Relaxed surfaces of RhSc3S6 (R3)

Miller indices refer to the conventional cell with roughly a = 6.3 Å, c = 17.0 Å. A slab's termination, or an adsorbate's site, needn't be the most stable one. Unless it was free, the lattice is the bulk crystal's, which may come from another functional.

A (0001) slab (2 Rh, 12 S and 6 Sc atoms), relaxed in r2SCAN+rVV10 with the first 8 atoms held:
20
Lattice="6.3024 0 0 -3.1512 5.458 0 0 0 26.0459" pbc="T T F"
S 0.979 2.014 11.695
S -1.896 3.603 11.695
S 0.917 5.299 11.695
Sc 0 0 12.871
Rh 0 3.639 13.175
S -0.892 1.81 14.479
S 2.03 3.78 14.479
S -1.137 5.326 14.479
S 1.892 0.129 8.842
S 5.245 1.574 8.842
S 2.317 3.755 8.842
Sc 0 3.639 9.846
Rh 0 0 10.211
Sc 3.151 1.819 10.212
Sc 3.151 1.819 16.017
Sc 0 0 16.292
Sc 0 3.639 16.254
S 4.158 0.073 17.447
S 1.136 1.821 17.447
S 4.16 3.564 17.447

A (0001) slab (2 Rh, 12 S and 6 Sc atoms), relaxed in r2SCAN+rVV10 with the first 10 atoms held:
20
Lattice="6.3024 0 0 -3.1512 5.458 0 0 0 26.0459" pbc="T T F"
S 1.892 0.129 7.592
S 5.245 1.574 7.592
S 2.317 3.755 7.592
Sc 0 3.639 8.596
Rh 0 0 8.961
Sc 3.151 1.819 8.962
S 0.979 2.014 10.445
S -1.896 3.603 10.445
S 0.917 5.299 10.445
Sc 0 0 11.621
Rh 0 3.639 11.889
S -0.973 1.845 13.209
S 2.04 3.693 13.209
S -1.067 5.378 13.209
Sc 3.151 1.819 14.797
Sc 0 0 14.997
Sc 0 3.639 14.979
S 4.176 0.058 16.185
S 1.113 1.812 16.185
S 4.164 3.588 16.185
